Relaxed structures: amorphous SiO2/HfO2 with an oxide layer of 75% Al and 25% In

Each slab has the added oxide between SiO2 below and HfO2 above. Learned potentials melted, quenched and relaxed it. DFT then relaxed only its middle, for up to 12 steps.

A slab (Al6Hf24In2O108Si24), relaxed in r2SCAN:
164
Lattice="10.5 0 0 0 10.5 0 0 0 29" pbc="T T F"
O 2.996 5.014 5.278
O 5.246 6.572 5.619
O 5.366 3.873 5.679
Si 4.455 5.193 5.981
O 0.257 4.085 6.243
O 7.318 8.254 6.214
Si 1.819 4.564 6.346
O 7.016 1.911 6.418
O 10.146 8.079 6.568
Si 5.887 7.631 6.704
O 3.101 0.407 6.799
Si 5.922 2.995 6.939
O 2.465 3.141 6.867
O 1.563 6.036 7.009
O 4.772 8.794 6.957
Si 8.675 8.676 7.051
O 8.685 10.321 7.1
Si 0.922 7.451 7.448
O 2.119 8.527 7.386
Si 8.118 1.306 7.452
Si 3.167 1.871 7.547
Si 3.418 9.474 7.532
O 9.255 2.443 7.563
O 4.248 5.209 7.639
O 4.739 2.2 7.695
Si 10.026 3.853 7.696
O 6.521 4.073 8.03
O 9.201 5.213 8.096
O 6.17 6.789 8.077
Si 5.619 5.339 8.549
O 8.483 7.932 8.477
O 0.644 3.569 8.85
O 7.323 1.287 8.867
O 0.328 7.123 8.942
O 2.486 1.594 9.003
Si 9.276 6.598 8.995
O 3.622 9.763 9.135
Si 2.886 0.395 10.052
O 5.298 5.249 10.1
O 8.421 6.111 10.277
Si 7.832 1.609 10.363
O 9.319 0.987 10.543
Si 0.778 3.716 10.521
O 7.822 3.234 10.572
O 1.454 10.421 10.658
O 2.054 4.691 10.938
Si 8.358 4.683 11.082
O 3.994 0.762 11.204
O 9.958 4.406 11.218
O 6.703 0.899 11.275
O 0.906 2.303 11.303
O 5.946 7.566 11.27
Si 0.244 0.794 11.364
Si 5.736 5.962 11.456
Si 5.337 0.794 12.116
O 7.052 5.161 12.053
O 8.021 8.983 12.303
Si 2.751 5.028 12.381
O 4.33 5.877 12.393
Si 6.546 8.484 12.472
O 10.388 0.082 12.746
O 5.475 9.733 12.892
O 3.118 3.677 13.099
O 5.332 1.906 13.244
O 1.821 6.052 13.256
O 9.62 6.147 13.393
Al 8.979 9.873 13.52
O 6.539 7.312 13.697
Si 0.475 5.827 14.184
Al 4.882 6.52 14.174
Al 8.237 6.825 14.237
O 8.081 0.602 14.259
Hf 4.401 3.111 14.547
O 3.37 0.282 14.613
O 0.624 4.262 14.612
O 4.075 7.93 14.578
Al 4.596 9.555 14.638
O 8.967 8.409 14.699
O 4.94 4.977 14.896
O 7.817 5.553 15.351
O 2.755 2.838 15.719
O 0.391 6.628 15.657
O 0.815 9.553 15.689
Si 1.268 3.46 15.83
In 7.209 1.048 15.941
Al 10.211 8.283 15.93
Hf 2.028 0.51 15.985
O 0.508 2.017 15.993
O 5.717 9.873 15.964
O 5.554 2.381 16.084
O 8.41 2.932 16.352
Si 7.924 4.455 16.479
O 0.995 4.251 17.243
O 3.337 0.296 17.536
O 6.608 4.454 17.522
O 8.986 4.985 17.634
O 9.432 8.048 17.59
O 8.641 0.777 17.713
O 6.589 7.744 17.697
O 3.98 7.792 17.771
Hf 10.181 2.109 17.903
O 3.995 4.341 17.867
Hf 5.302 9.388 17.938
O 0.73 0.385 18.043
Hf 0.202 6.136 17.951
O 1.234 7.909 17.999
Hf 5.326 2.767 18.062
In 5.271 6.119 18.086
O 5.995 0.85 18.161
Al 0.211 9.271 18.658
O 1.487 2.498 19.122
Hf 7.968 7.83 19.214
Hf 2.675 4.147 19.34
O 1.599 5.845 19.332
Hf 2.517 0.649 19.36
Hf 7.628 0.815 19.415
Hf 7.957 4.474 19.404
Hf 2.761 7.759 19.363
O 6.776 2.794 19.49
O 6.788 9.459 19.501
O 6.87 6.08 19.643
O 4.012 2.429 19.697
O 9.297 2.613 19.668
O 9.475 6.151 19.716
O 4.08 9.557 19.74
O 9.337 9.501 19.77
O 4.049 6.054 19.851
O 1.549 9.447 19.876
O 2.958 0.805 21.442
O 8.209 0.805 21.431
O 2.959 4.284 21.44
O 8.21 4.283 21.432
O 2.972 7.794 21.437
O 8.223 7.794 21.427
O 0.239 0.796 21.638
O 5.487 0.796 21.637
O 0.239 4.289 21.638
O 5.488 4.289 21.637
O 0.25 7.792 21.628
O 5.498 7.793 21.625
Hf 4.371 2.543 21.928
Hf 9.623 2.542 21.921
Hf 4.383 6.042 21.919
Hf 9.636 6.04 21.914
Hf 4.383 9.543 21.921
Hf 9.635 9.543 21.913
Hf 1.713 0.793 23.029
Hf 6.966 0.794 23.02
Hf 1.714 4.289 23.027
Hf 6.966 4.289 23.02
Hf 1.721 7.791 23.021
Hf 6.972 7.792 23.013
O 3.009 2.545 23.409
O 5.818 2.543 23.449
O 8.26 2.543 23.4
O 0.576 6.045 23.445
O 3.017 6.041 23.392
O 5.827 6.047 23.441
O 8.267 6.041 23.383
O 0.575 9.539 23.444
O 3.017 9.545 23.393
O 5.829 9.54 23.443
O 8.268 9.545 23.382
O 0.565 2.542 23.451

A slab (Al6Hf24In2O108Si24), relaxed in r2SCAN:
164
Lattice="10.5 0 0 0 10.5 0 0 0 29" pbc="T T F"
O 10.183 8.895 5.369
O 0.717 1.18 5.592
O 9.416 6.224 5.64
O 10.373 3.712 5.718
O 7.665 4.291 5.99
O 4.187 0.811 6.087
O 5.076 3.48 6.132
Si 9.2 7.764 6.135
Si 0.645 10.102 6.064
O 7.568 8.087 6.189
O 2.205 9.547 6.22
O 2.51 2.918 6.269
Si 9.216 4.729 6.294
Si 0.905 2.618 6.395
O 4.89 8.663 6.542
Si 3.995 2.358 6.661
Si 6.223 4.49 6.737
O 5.842 6.102 6.699
Si 3.746 9.859 6.76
Si 6.169 7.696 6.998
O 10.27 10.38 7.397
O 9.73 7.758 7.67
O 9.373 4.705 7.924
O 0.59 2.769 8.015
O 4.166 2.169 8.281
O 6.368 3.982 8.265
Si 9.988 9.17 8.411
O 3.679 10.112 8.38
O 6.127 0.39 8.562
O 6.428 7.874 8.621
Si 10.389 3.931 8.937
Si 4.596 0.791 9.043
O 0.977 9.071 9.031
O 8.571 9.499 9.088
O 1.066 4.938 9.383
Si 7.452 0.104 9.509
O 8.348 1.421 9.634
Si 6.373 4.411 9.798
O 7.317 5.727 9.831
Si 6.75 7.209 10.052
O 9.66 3.494 10.293
O 2.407 7.027 10.309
O 4.947 4.832 10.429
Si 1.319 8.247 10.37
O 4.428 1.04 10.633
Si 1.171 5.941 10.627
O 0.07 7.178 10.648
O 7.029 3.293 10.74
Si 8.451 2.539 10.786
O 5.406 7.298 10.956
O 6.979 10.118 11.019
O 7.916 7.721 11.106
O 1.473 9.281 11.591
Si 5.014 5.888 11.701
Si 7.906 9.138 11.922
O 3.52 3.199 12.046
O 1.119 5.155 12.018
O 9.402 9.698 12.01
Si 4.217 1.75 12.088
O 8.763 1.985 12.249
O 3.692 5.95 12.582
O 6.238 5.449 12.665
Si 0.323 9.383 12.728
O 5.617 1.881 12.893
O 3.127 0.888 12.967
Hf 2.552 4.462 13.145
In 7.846 6.43 13.251
O 7.434 8.581 13.401
O 0.663 0.204 13.617
O 1.184 2.772 13.645
O 0.27 8.056 13.627
In 9.456 2.904 13.843
Si 1.84 1.286 13.851
O 9.183 4.986 14.004
Si 6.018 1.721 14.466
O 6.458 0.209 14.681
O 7.324 2.573 15.049
Al 7.532 9.453 15.046
O 2.978 4.78 15.13
O 4.72 2.125 15.343
Al 10.464 8.312 15.319
O 2.167 1.168 15.448
O 7.48 6.475 15.383
O 9.182 9.415 15.382
O 9.715 3.112 15.937
Hf 9.019 5.219 16.034
O 10.188 6.837 16.243
O 4.484 6.846 16.264
O 1.379 8.69 16.306
Si 3.728 5.343 16.393
Al 6.285 7.105 16.441
O 6.609 8.831 16.51
Al 1.727 10.347 16.518
Al 3.969 1.694 16.831
Hf 7.773 2.392 17.131
O 7.591 4.48 17.24
O 0.413 0.693 17.335
O 4.782 4.55 17.333
O 8.18 0.424 17.363
Hf 0.696 2.669 17.362
O 3.138 0.201 17.54
O 2.78 2.886 17.517
O 2.61 5.77 17.617
O 5.64 1.291 17.701
O 10.339 4.914 17.695
O 6.242 6.734 18.15
Hf 0.719 7.049 18.066
Hf 6.503 10.029 18.206
Hf 4.184 7.203 18.418
O 9.452 2.498 18.47
O 9.993 8.527 18.573
O 2.372 8.149 18.783
Hf 6.285 4.814 18.937
O 4.849 8.974 18.874
Hf 9.702 10.422 18.881
O 7.012 2.877 19.02
Hf 2.905 4.202 19.193
O 1.152 3.227 19.341
Hf 2.924 9.992 19.422
Hf 9.813 4.262 19.562
Al 5.651 2.027 19.712
O 4.628 3.415 19.699
O 7.804 10.482 19.747
O 1.061 0.182 19.811
O 8.079 5.302 19.831
O 0.865 5.763 19.783
O 4.358 5.814 19.784
O 4.522 0.685 19.917
O 2.729 1.974 21.486
O 6.229 1.971 21.487
O 9.735 1.976 21.488
O 2.728 7.224 21.485
O 6.232 7.22 21.483
O 9.74 7.226 21.486
O 2.726 4.696 21.683
O 6.228 4.694 21.68
O 9.729 4.697 21.68
O 2.73 9.947 21.686
O 6.229 9.944 21.68
O 9.731 9.947 21.685
Hf 0.981 0.562 21.973
Hf 4.479 0.56 21.971
Hf 7.979 0.558 21.972
Hf 0.978 5.813 21.969
Hf 4.477 5.808 21.965
Hf 7.978 5.809 21.967
Hf 2.725 3.224 23.072
Hf 6.226 3.222 23.071
Hf 9.729 3.225 23.072
Hf 2.73 8.472 23.072
Hf 6.229 8.47 23.069
Hf 9.732 8.474 23.074
O 0.979 1.932 23.445
O 4.477 1.927 23.445
O 7.975 1.927 23.443
O 0.979 7.18 23.445
O 4.481 7.175 23.438
O 7.98 7.177 23.439
O 0.975 4.374 23.498
O 4.478 4.368 23.493
O 7.977 4.37 23.494
O 0.981 9.622 23.502
O 4.481 9.617 23.497
O 7.978 9.619 23.497

A slab (Al6Hf24In2O108Si24), relaxed in r2SCAN:
164
Lattice="10.5 0 0 0 10.5 0 0 0 29" pbc="T T F"
O 1.71 0.561 5.369
O 2.025 3.406 5.497
O 9.518 6.581 5.749
O 8.828 3.955 5.808
O 2.77 6.049 5.759
O 10.242 9.147 5.843
O 4.935 7.755 5.872
O 2.35 8.626 5.877
Si 1.447 2 6.09
O 10.325 1.927 6.213
Si 1.227 9.735 6.212
O 7.623 1.511 6.318
Si 3.375 7.465 6.327
O 7.717 8.217 6.424
Si 2.111 4.739 6.473
Si 9.323 7.994 6.531
Si 8.882 2.516 6.585
Si 9.522 5.212 6.592
Si 6.15 8.318 6.843
O 5.924 9.937 6.936
O 0.576 4.932 6.971
Si 6.875 0.625 7.484
O 2.175 1.933 7.547
O 3.033 4.495 7.768
O 1.116 10.161 7.802
O 8.635 5.38 7.959
O 3.365 7.484 7.953
O 9.944 7.774 8.037
O 8.842 2.826 8.183
O 5.944 7.46 8.223
O 8.086 10.448 8.329
O 5.98 1.523 8.476
Si 1.67 0.915 8.7
Si 8.258 4.146 8.934
Si 4.543 7.228 9.042
O 6.67 3.954 9.158
Si 3.349 4.442 9.345
Si 5.776 2.665 9.601
O 4.249 3.141 9.6
Si 10.204 8.119 9.602
O 2.834 0.328 9.66
O 0.8 1.862 9.683
O 4.195 5.791 9.724
Si 8.548 0.028 9.887
O 9.921 9.686 9.929
O 1.242 7.881 10.123
O 4.65 8.383 10.133
O 2.026 4.184 10.286
O 8.891 4.129 10.413
O 8.784 1.46 10.573
O 9.221 7.298 10.655
O 7.411 9.706 10.711
Si 1.366 2.816 10.897
O 6.089 2.077 11.062
Si 2.812 0.437 11.287
Si 9.058 2.845 11.41
O 2.498 1.961 11.708
Si 1.643 8.288 11.668
Si 4.472 8.728 11.678
O 4.204 10.325 11.822
O 0.104 3.012 11.881
O 1.675 9.911 11.853
O 3.162 7.839 12.102
Si 9.389 7.353 12.28
Si 7.142 9.498 12.282
O 5.862 8.501 12.482
Si 6.573 2.004 12.629
O 8.005 2.826 12.631
O 0.454 7.689 12.568
O 8.478 8.701 12.916
O 6.959 0.427 12.984
O 8.961 6.101 13.147
O 5.502 2.586 13.625
O 0.062 10.184 14.143
Al 1.693 9.882 14.633
O 2.224 8.063 14.746
Al 9.197 9.325 14.664
O 3.002 0.515 14.753
Al 9.422 6.034 14.842
In 4.15 3.145 15.013
O 9.694 7.748 15.293
O 4.908 5.066 15.432
O 0.533 5.643 15.4
In 3.982 7.204 15.411
O 6.129 7.292 15.351
O 2.218 3.32 15.624
O 7.88 9.706 15.723
O 8.185 5.209 15.823
Al 6.461 5.691 15.998
O 4.747 9.302 16.064
Al 3.881 0.299 16.236
Al 6.424 8.847 16.161
O 1.367 9.608 16.358
Hf 0.904 7.62 16.486
O 4.396 1.957 16.716
Hf 1.379 4.501 16.823
O 2.598 6.381 16.934
O 9.741 0.885 17.824
O 10.251 3.685 17.796
O 6.678 5.691 17.782
O 10.197 6.292 17.754
O 6.872 8.369 17.783
O 3.13 0.191 17.918
O 6.771 0.6 17.898
Hf 8.609 4.9 17.973
O 10.159 8.847 17.994
Hf 1.009 10.474 18.086
O 2.872 4.295 18.283
Hf 8.271 9.821 18.26
Hf 3.441 2.402 18.489
O 1.92 8.044 18.741
O 1.386 1.974 18.83
O 8.069 3.177 18.991
O 4.564 7.928 19.014
Hf 3.126 6.25 19.117
Hf 9.883 2.222 19.285
Hf 6.524 7.069 19.335
Hf 6.562 1.76 19.428
O 5.028 2.946 19.379
Hf 10.216 7.355 19.484
Hf 3.438 9.454 19.553
O 8.37 8.36 19.731
O 8.527 5.845 19.755
O 4.925 0.258 19.937
O 8.446 0.669 19.918
O 4.964 5.741 19.927
O 1.324 5.857 19.933
O 1.504 10.194 19.994
O 3.185 1.725 21.532
O 6.685 1.732 21.538
O 10.179 1.729 21.526
O 3.194 6.973 21.528
O 6.7 6.98 21.532
O 10.184 6.975 21.523
O 3.19 4.446 21.728
O 10.189 4.447 21.724
O 6.689 4.453 21.735
O 3.192 9.698 21.72
O 6.69 9.702 21.727
O 10.187 9.701 21.716
Hf 1.438 0.313 22.005
Hf 4.94 0.317 22.018
Hf 8.438 0.321 22.012
Hf 1.439 5.559 22.009
Hf 4.94 5.564 22.017
Hf 8.442 5.568 22.014
Hf 3.186 2.975 23.12
Hf 6.687 2.982 23.124
Hf 10.186 2.976 23.116
Hf 3.192 8.227 23.11
Hf 6.695 8.23 23.116
Hf 10.19 8.229 23.106
O 1.431 1.679 23.481
O 4.933 1.682 23.494
O 8.438 1.687 23.49
O 1.437 4.123 23.544
O 4.934 4.125 23.548
O 8.439 4.13 23.545
O 1.44 6.932 23.476
O 4.945 6.933 23.486
O 8.45 6.936 23.488
O 1.441 9.373 23.531
O 4.94 9.373 23.54
O 8.443 9.38 23.538

A slab (Al6Hf24In2O108Si24), relaxed in r2SCAN:
164
Lattice="10.5 0 0 0 10.5 0 0 0 29" pbc="T T F"
O 8.546 9.016 5.324
O 9.991 1.163 5.521
O 8.214 6.169 5.554
O 1.482 3.083 5.949
O 9.409 3.753 5.967
O 6.736 4.058 6.15
Si 7.879 7.685 6.088
Si 9.007 10.452 6.076
O 2.165 5.665 6.233
O 6.249 7.796 6.243
O 7.59 0.715 6.292
Si 10.462 2.546 6.31
Si 8.198 4.75 6.397
O 3.49 7.952 6.536
O 4.088 3.887 6.57
Si 2.477 4.132 6.718
O 5.176 10.099 6.759
Si 4.969 8.501 6.981
Si 2.273 7.023 7.131
Si 5.566 3.624 7.198
O 0.841 7.789 7.18
Si 6.334 0.602 7.311
O 9.816 9.944 7.401
O 5.664 2.043 7.511
O 8.616 7.689 7.525
O 10.492 2.224 7.893
Si 10.016 8.405 7.902
O 8.33 4.993 8.014
O 2.137 4.033 8.302
O 5.89 4.426 8.597
O 4.992 8.235 8.57
O 6.987 0.029 8.676
O 2.608 6.528 8.656
Si 1.168 2.765 8.936
Si 7.31 4.896 9.278
O 2.096 1.507 9.444
O 10.333 8.139 9.458
O 8.535 1.917 9.572
Si 7.782 0.548 9.956
O 6.976 6.326 9.975
O 4.244 10.374 10.04
Si 4.754 8.793 10.078
O 0.219 3.236 10.195
Si 2.914 6.443 10.223
O 8.922 10.026 10.279
O 8.076 4.176 10.482
Si 3.196 1.023 10.581
Si 9.159 3.004 10.579
O 3.827 5.146 10.633
O 3.601 7.838 10.705
Si 9.694 8.749 10.807
O 1.502 6.274 10.981
O 6.114 8.555 10.951
O 3.838 2.437 11.055
O 6.975 0.83 11.33
Si 7.076 7.255 11.307
O 8.631 7.764 11.511
Si 3.694 3.937 11.726
O 0.354 9.366 11.73
O 2.528 0.274 11.87
O 8.873 2.507 12.183
O 10.157 4.879 12.229
Si 1.163 5.429 12.315
O 2.191 4.132 12.378
Si 7.668 1.315 12.712
O 6.654 6.524 12.671
Si 1.245 10.285 12.705
O 4.817 4.012 12.865
O 0.692 1.163 13.438
Al 9.437 3.861 13.364
O 8.627 0.271 13.481
O 6.541 1.967 13.608
O 1.301 6.388 13.586
O 1.175 9.423 14.082
O 7.987 4.357 14.181
Al 6.831 5.71 14.169
Hf 5.032 3.021 14.585
Al 1.386 2.326 14.685
O 10.359 3.275 14.703
O 3.125 2.556 14.78
Hf 9.946 0.113 14.986
Hf 1.355 7.603 15.123
O 3.358 7.895 15.123
O 5.646 4.877 15.303
O 7.503 6.753 15.456
O 9.598 8.602 15.514
O 7.09 9.37 15.836
In 8.168 3.089 15.873
Si 8.106 8.146 16.035
O 8.586 1.09 16.099
O 0.888 1.317 16.101
O 6.167 2.151 16.139
O 0.918 6.13 16.398
Al 6.784 0.52 16.549
Hf 3.677 8.785 16.759
O 1.631 8.908 16.787
In 6.29 5.67 17.181
O 5.193 10.179 17.289
O 7.86 4.289 17.529
O 5.451 7.572 17.622
O 8.061 7.829 17.694
O 2.774 0.212 17.952
O 2.218 3.749 18.02
O 3.002 7.227 17.976
Hf 1.335 1.754 18.067
O 7.439 0.054 18.17
Hf 1.409 5.796 18.219
Al 6.452 9.023 18.187
O 9.994 2.397 18.617
Al 1.405 9.154 18.564
O 0.273 0.006 18.786
O 5.026 5.25 18.855
O 0.45 7.671 18.908
O 10.195 5.291 19.118
O 4.948 2.122 19.173
Hf 8.751 3.879 19.334
Hf 4.149 0.319 19.404
Hf 8.909 0.491 19.416
Hf 3.772 3.675 19.412
Hf 9.092 7.222 19.441
Hf 4.26 7.142 19.477
O 5.306 9.031 19.622
O 2.488 1.963 19.901
O 2.728 5.608 19.942
O 7.796 5.67 19.91
O 2.655 9.06 19.89
O 7.863 2.131 19.978
O 8.235 9.031 19.964
O 3.841 0.31 21.547
O 3.84 3.814 21.549
O 3.842 7.312 21.547
O 9.093 0.312 21.556
O 9.09 3.815 21.556
O 9.093 7.311 21.554
O 1.313 0.317 21.747
O 6.565 0.319 21.746
O 1.312 3.816 21.744
O 6.564 3.818 21.747
O 1.314 7.316 21.746
O 6.566 7.318 21.748
Hf 2.428 2.068 22.031
Hf 7.679 2.068 22.038
Hf 2.429 5.566 22.032
Hf 7.68 5.567 22.04
Hf 2.429 9.066 22.032
Hf 7.681 9.068 22.039
Hf 5.092 0.316 23.132
Hf 10.345 0.316 23.139
Hf 5.093 3.816 23.133
Hf 10.345 3.816 23.138
Hf 5.093 7.316 23.134
Hf 10.345 7.316 23.138
O 3.798 2.065 23.502
O 9.049 2.068 23.511
O 3.8 5.568 23.503
O 9.05 5.568 23.514
O 3.799 9.064 23.505
O 9.051 9.064 23.513
O 0.991 2.067 23.56
O 6.239 2.067 23.56
O 0.993 5.565 23.558
O 6.239 5.566 23.561
O 0.992 9.068 23.558
O 6.239 9.069 23.56

A slab (Al6Hf24In2O108Si24), relaxed in r2SCAN:
164
Lattice="10.5 0 0 0 10.5 0 0 0 29" pbc="T T F"
O 1.194 2.421 5.356
O 9.444 0.815 5.716
O 1.853 4.984 5.739
O 3.773 2.955 5.781
O 1.628 7.661 5.834
O 5.391 8.342 5.99
O 7.312 9.922 6.015
O 5.031 0.62 6.13
Si 2.246 3.444 6.074
O 3.962 6.274 6.06
O 1.341 10.381 6.135
Si 0.433 1.247 6.178
O 9.752 8.802 6.304
Si 2.404 6.354 6.429
O 6.418 5.698 6.561
Si 0.856 8.887 6.572
Si 5.823 9.786 6.604
Si 8.786 10.09 6.567
Si 4.861 2.137 6.688
O 6.269 3.005 6.7
Si 5.295 6.881 6.704
Si 6.443 4.4 7.553
O 0.125 1.775 7.681
O 2.088 3.343 7.673
O 2.34 6.485 8.058
O 4.353 1.982 8.239
O 1.108 8.76 8.17
O 5.719 9.681 8.232
O 8.699 10.322 8.183
O 5.27 7.155 8.306
O 5.158 4.375 8.549
O 7.704 4.504 8.584
Si 0.986 2.712 8.661
Si 1.553 7.498 9.071
Si 5.941 8.342 9.161
O 0.121 3.906 9.309
Si 4.759 3.065 9.408
O 7.528 8.302 9.461
Si 8.96 4.043 9.596
O 1.805 1.861 9.731
Si 8.353 9.711 9.661
O 0.412 6.726 9.949
O 8.541 2.55 10.004
O 5.944 2.423 10.286
O 2.428 8.163 10.251
O 7.396 0.26 10.434
O 3.765 3.705 10.473
O 5.061 8.481 10.494
O 9.531 9.377 10.728
Si 7.34 1.824 10.794
O 9.19 5.055 10.851
O 1.563 4.723 11.163
Si 0.21 5.635 11.174
Si 1.686 1.471 11.279
O 2.438 0.048 11.406
Si 2.149 8.99 11.58
O 0.16 1.536 11.699
Si 2.849 3.98 11.751
Si 4.983 8.551 12.088
O 2.464 2.489 12.289
O 7.578 2.124 12.368
Si 9.636 9.198 12.368
O 0.79 8.838 12.46
O 3.338 8.445 12.615
O 5.441 9.988 12.609
O 0.205 6.042 12.726
O 5.809 7.333 12.718
O 3.486 4.775 13.013
O 8.716 7.991 12.95
O 9.221 10.404 13.333
O 5.45 3.209 13.418
In 10.351 1.542 13.671
Al 7.187 7.722 13.684
Si 6.848 2.48 13.77
Si 4.355 4.096 14.235
Al 5.634 10.334 14.283
Al 0.595 5.889 14.373
O 7.788 3.54 14.6
In 2.364 9.024 14.591
O 6.582 1.194 14.667
O 1.161 0.261 14.847
O 6.389 8.846 14.859
O 0.968 7.533 15.039
O 0.311 2.99 15.07
O 5.261 5.177 15.085
O 7.384 6.644 15.1
O 4.027 10.32 15.088
O 3.469 3.142 15.188
Al 7.001 4.925 15.346
O 1.906 5.215 15.398
O 9.719 5.501 15.454
Al 1.892 3.447 15.895
O 3.499 7.573 15.884
Hf 9.356 7.481 16.213
Hf 5.463 7.582 16.194
O 9.615 9.409 16.398
Al 2.057 6.632 16.501
Hf 0.371 0.346 16.65
Hf 9.521 3.776 16.692
Hf 3.887 0.6 16.947
O 7.521 4.544 16.997
O 2.185 1.812 17.057
O 9.701 1.869 17.256
O 5.305 9.232 17.344
O 5.263 1.863 17.403
O 0.438 6.947 17.365
O 1.947 9.675 17.364
O 0.946 3.952 17.459
O 7.945 7.379 17.578
O 5.445 6.222 17.743
O 2.64 6.04 18.22
O 9.312 5.107 18.648
Hf 7.429 5.792 18.629
O 3.847 0.182 19.013
Hf 1.755 2.622 18.956
Hf 0.617 5.948 19.102
O 3.58 3.266 19.158
Hf 5.376 2.476 19.269
Hf 2.169 9.434 19.319
Hf 5.492 9.395 19.337
Hf 4.308 6.211 19.358
O 3.79 8.117 19.504
O 1.295 0.744 19.709
O 6.212 4.323 19.676
O 6.319 0.698 19.813
O 6.299 7.507 19.795
O 1.097 7.783 19.845
O 1.191 4.238 19.925
O 5.014 2.468 21.46
O 10.264 2.47 21.458
O 5.013 5.971 21.459
O 10.263 5.971 21.457
O 5.013 9.469 21.457
O 10.263 9.472 21.457
O 2.292 2.462 21.654
O 7.541 2.464 21.655
O 2.291 5.961 21.654
O 7.542 5.962 21.656
O 2.291 9.463 21.654
O 7.541 9.463 21.653
Hf 1.178 0.713 21.943
Hf 6.428 0.712 21.942
Hf 1.179 4.212 21.942
Hf 6.429 4.214 21.944
Hf 1.179 7.713 21.94
Hf 6.429 7.713 21.942
Hf 3.764 2.462 23.044
Hf 9.015 2.463 23.044
Hf 3.764 5.962 23.043
Hf 9.015 5.963 23.042
Hf 3.765 9.461 23.042
Hf 9.014 9.462 23.043
O 5.06 0.714 23.414
O 10.31 0.717 23.416
O 5.059 4.217 23.415
O 10.31 4.218 23.413
O 5.06 7.717 23.415
O 10.31 7.718 23.413
O 2.619 0.712 23.468
O 7.869 0.712 23.467
O 2.618 4.211 23.469
O 7.869 4.212 23.471
O 2.619 7.711 23.466
O 7.87 7.712 23.468

A slab (Al6Hf24In2O108Si24), relaxed in r2SCAN:
164
Lattice="10.5 0 0 0 10.5 0 0 0 29" pbc="T T F"
O 4.05 3.231 5.413
O 6.595 4.036 5.485
O 1.349 4.02 5.665
O 7.47 6.649 5.676
O 6.12 1.372 5.822
O 5.039 7.69 5.831
O 3.249 5.728 5.896
Si 5.555 2.891 5.997
O 6.96 9.418 6.032
Si 2.902 4.169 6.145
O 9.084 4.483 6.084
Si 7.578 5.099 6.25
Si 6.583 7.89 6.312
O 8.576 0.774 6.504
Si 0.034 3.964 6.65
Si 3.808 7.034 6.66
Si 7.029 0.372 6.758
O 2.605 8.134 6.769
O 0.008 2.388 7.037
O 0.534 10.145 7.002
Si 9.966 0.881 7.314
O 5.448 2.96 7.604
O 2.979 3.756 7.737
Si 1.488 8.949 7.655
O 0.316 5.029 7.841
O 6.995 5.216 7.785
O 6.71 7.757 7.936
O 4.504 6.445 8.034
O 0.514 7.755 8.211
O 6.599 0.377 8.383
Si 6.077 6.374 8.503
Si 4.164 3.02 8.561
O 2.411 9.719 8.741
O 9.461 0.794 8.844
Si 0.559 6.25 8.852
O 3.743 1.508 8.969
Si 7.852 0.805 9.438
Si 3.267 0.164 9.689
O 7.373 2.307 9.689
O 9.563 6.217 9.694
O 1.805 6.054 9.848
O 5.024 3.662 9.893
O 6.607 6.44 10.008
O 4.556 9.796 10.164
Si 6.544 3.381 10.539
Si 8.167 5.985 10.466
O 7.777 4.443 10.675
O 7.728 0.015 10.847
O 2.339 0.594 10.964
O 3.651 7.502 11.136
Si 2.165 6.84 11.265
O 1.15 8.069 11.399
Si 4.505 8.827 11.467
O 8.168 6.797 11.883
O 5.931 8.27 11.943
O 6.367 2.911 12.104
Si 8.283 0.051 12.396
O 9.549 9.629 12.443
Si 2.618 0.36 12.532
O 2.125 5.836 12.517
Si 6.715 7.025 12.572
O 3.918 9.859 12.606
O 8.524 1.61 12.816
Al 0.442 8.747 12.803
O 5.96 5.678 13.059
O 2.768 1.838 13.271
Si 7.566 2.846 13.27
O 1.497 10.094 13.416
O 8.522 4.1 13.601
O 7.262 10.004 13.569
O 0.415 7.44 14.008
Al 1.35 5.903 14.067
O 7.071 7.453 14.167
O 0.649 4.2 14.299
In 4.806 1.98 14.379
Al 1.887 2.938 14.478
O 6.671 2.623 14.615
Al 6.426 5.779 14.752
Si 7.476 8.959 14.802
O 3.516 3.676 14.925
Al 9.346 4.746 14.991
O 4.255 0.326 15.243
O 8.953 8.83 15.372
O 2.449 5.975 15.478
In 2.337 10.436 15.48
Al 10.335 7.848 15.719
O 1.504 1.892 15.83
O 7.74 5.27 15.795
Si 3.626 4.967 15.95
O 5.12 5.637 15.939
O 10.325 5.94 15.889
O 6.408 9.133 15.968
O 1.244 8.897 16.122
O 3.035 4.508 17.423
Hf 1.091 5.73 17.59
O 10.33 7.602 17.61
O 0.416 3.794 17.718
O 2.641 0.213 17.775
O 0.132 0.291 17.821
O 7.929 0.434 17.847
O 5.535 3.679 17.754
Hf 6.854 5.331 17.801
O 5.432 0.514 17.852
Hf 1.266 1.939 17.933
O 8.093 3.67 17.866
O 7.505 7.322 17.886
Hf 6.668 9.301 17.901
O 2.422 7.29 17.986
Hf 1.273 9.07 18.212
Hf 6.643 2.076 18.323
O 5.179 5.813 18.997
O 5.034 8.872 19.034
Hf 4.024 0.344 19.258
Hf 4.068 3.929 19.257
Hf 9.441 3.857 19.336
O 10.401 5.712 19.265
Hf 9.064 7.377 19.274
Hf 9.276 0.33 19.356
O 2.688 2.245 19.423
Hf 3.829 7.255 19.39
O 10.441 2.078 19.541
O 5.168 2.139 19.732
O 7.901 5.505 19.695
O 10.347 9.037 19.666
O 7.834 9.134 19.743
O 2.646 9.14 19.828
O 7.935 2.07 19.869
O 2.73 5.473 19.852
O 3.803 0.341 21.447
O 9.052 0.342 21.441
O 3.8 3.837 21.448
O 9.05 3.839 21.443
O 3.798 7.335 21.442
O 9.048 7.337 21.436
O 1.273 0.34 21.641
O 6.52 0.337 21.638
O 1.27 3.838 21.642
O 6.519 3.836 21.64
O 1.267 7.338 21.631
O 6.518 7.337 21.63
Hf 2.387 2.09 21.932
Hf 7.636 2.087 21.925
Hf 2.384 5.59 21.926
Hf 7.634 5.588 21.919
Hf 2.384 9.087 21.923
Hf 7.634 9.087 21.918
Hf 5.049 0.335 23.032
Hf 10.298 0.337 23.029
Hf 5.048 3.836 23.033
Hf 10.295 3.838 23.031
Hf 5.047 7.335 23.026
Hf 10.295 7.337 23.023
O 3.75 2.09 23.412
O 8.998 2.09 23.403
O 0.94 5.591 23.449
O 3.748 5.591 23.403
O 6.192 5.588 23.447
O 8.997 5.593 23.399
O 0.942 9.085 23.448
O 3.75 9.086 23.398
O 6.194 9.083 23.448
O 8.999 9.089 23.393
O 0.941 2.088 23.455
O 6.193 2.084 23.452
